Relaxed structures from a DFT study of a free-standing (011) film of 4 cation layers cut from polar orthorhombic (Pca21) Hf0.5Zr0.5O2; polar axis c, Hf and Zr in alternate planes, 1×2 cell, with 1 × (O²⁻ added on the positive face and O²⁻ taken off on the negative face) per 75 Å² cell, faces named by its polarization as cut

They can include metastable forms, forms that only their symmetry keeps from distorting, and reference structures, such as a clean host or a free molecule. Many lattices were held, and may come from another functional. Learned potentials proposed many of the starting structures, and made any amorphous part.

A film (8 Hf, 32 O and 8 Zr atoms), relaxed in r2SCAN+rVV10:
48
Lattice="5.2481 0 0 0.0364 14.2837 0 0 0 21.1" pbc="T T F"
O 0.059 12.674 6.998
O 4.061 8.915 7.466
O 3.964 1.616 7.862
O 1.226 1.709 7.901
O 1.321 9.164 7.884
Zr 5.059 10.775 7.85
Hf 0.012 0.016 8.11
O 3.49 4.423 8.249
O 0.786 5.514 8.201
Hf 0.108 7.54 8.308
Zr 5.181 3.367 8.411
O 3.146 11.247 8.415
O 3.637 7.039 9.198
Hf 2.797 8.987 9.3
Hf 2.654 1.617 9.448
O 0.495 11.877 9.447
Zr 2.37 5.419 9.548
O 3.912 13.983 9.562
O 4.749 9.574 9.73
O 1.335 14.265 9.753
O 1.515 3.371 9.92
Zr 2.468 12.362 9.907
O 1.217 7.477 9.994
O 4.278 2.792 10.135
O 2.097 10.361 10.642
Hf 0.205 10.667 11.215
O 3.82 5.325 11.364
O 1.139 5.328 11.468
O 3.443 8.355 11.521
O 3.888 12.102 11.468
Zr 5.027 14.081 11.543
O 3.148 0.967 11.572
Hf 5.222 3.573 11.794
O 1.313 12.518 11.873
Zr 5.139 7.098 11.961
O 0.609 1.592 12.057
O 0.61 9.088 12.468
Hf 2.566 5.232 12.979
Zr 2.311 1.727 13.197
O 3.746 3.403 13.157
Zr 2.527 8.652 13.188
Hf 2.818 12.55 13.298
O 1.298 3.647 13.418
O 1.344 6.888 13.421
O 4.521 13.568 13.364
O 3.834 6.859 13.557
O 2.838 10.591 13.82
O 2.049 0.004 14.102

A film (8 Hf, 32 O and 8 Zr atoms), relaxed in r2SCAN+rVV10:
48
Lattice="5.2481 0 0 0.0364 14.2837 0 0 0 20.3" pbc="T T F"
O 3.785 4.143 7.019
O 1.549 12.342 7.229
O 1.46 1.362 7.302
O 4.614 8.705 7.255
O 4.287 12.386 7.284
O 4.205 1.267 7.368
O 2.569 6.849 7.432
O 1.787 9.295 7.357
Zr 0.229 3.093 7.628
Zr 0.298 10.623 7.558
O 0.871 5.108 7.702
Hf 0.615 7.147 7.77
Hf 0.324 14.009 7.755
Zr 2.89 4.995 8.482
Hf 3.089 8.497 8.655
Zr 2.875 12.335 8.78
Hf 2.879 1.488 8.865
O 1.829 3.206 9.007
O 3.941 10.47 8.953
O 4.286 6.772 9.163
O 4.411 3.011 9.291
O 1.741 14.013 9.282
O 1.146 10.945 9.409
O 4.349 13.885 9.395
O 1.354 7.663 9.58
O 3.314 4.904 10.686
O 3.56 8.848 10.811
Hf 4.956 10.589 10.778
O 3.349 1.457 11.015
O 0.647 5.148 10.992
O 3.376 12.063 10.987
Zr 5.087 7.054 11.142
O 0.638 1.594 11.18
Hf 4.801 3.406 11.295
Zr 4.937 14.087 11.473
O 0.644 9.104 11.747
O 0.589 12.115 11.76
Hf 2.237 5.098 12.305
Zr 2.455 8.587 12.496
Zr 2.135 1.69 12.555
O 3.687 6.873 12.611
O 1.249 6.888 12.735
Hf 2.371 12.373 12.665
O 1.043 3.448 12.818
O 3.51 3.422 12.846
O 3.672 13.93 12.985
O 1.214 14.178 12.975
O 2.731 10.472 13.281

A film (8 Hf, 32 O and 8 Zr atoms), relaxed in r2SCAN+rVV10:
48
Lattice="5.2481 0 0 0.0364 14.2837 0 0 0 20.5" pbc="T T F"
O 3.717 4.051 7.023
O 2.528 6.858 7.316
O 1.632 9.082 7.277
O 1.46 1.411 7.505
O 4.475 8.842 7.48
O 4.239 1.312 7.601
O 0.82 5.109 7.552
Hf 0.57 7.198 7.584
O 1.585 12.306 7.601
O 4.351 12.274 7.645
Zr 0.192 3.113 7.791
Zr 0.43 10.573 7.968
Hf 0.4 14.002 8.008
Zr 2.81 5.045 8.34
Hf 2.945 8.623 8.771
Hf 2.878 1.56 9.04
O 4.165 6.68 9.023
Zr 2.99 12.258 9.121
O 1.803 3.332 9.153
O 1.878 10.425 9.423
O 1.867 14.061 9.432
O 4.371 3.275 9.49
O 1.26 7.404 9.461
O 4.402 10.395 9.569
O 4.399 13.996 9.582
Zr 4.983 6.875 10.816
O 3.344 8.372 11.035
O 3.341 1.577 11.172
O 3.586 5.254 11.282
O 3.448 12.229 11.255
O 0.714 12.289 11.333
O 0.627 1.584 11.351
O 0.809 5.212 11.378
Hf 4.824 3.4 11.544
Hf 4.915 10.506 11.599
Zr 4.801 14.079 11.636
O 0.522 8.548 11.762
Zr 2.106 1.556 12.733
Hf 2.271 4.999 12.726
Zr 2.294 8.754 12.702
Hf 2.142 12.322 12.744
O 3.573 10.364 13.049
O 3.491 3.332 13.067
O 1.01 3.36 13.102
O 1.13 10.563 13.118
O 1.015 14.05 13.146
O 3.45 14.068 13.127
O 2.361 6.872 13.477
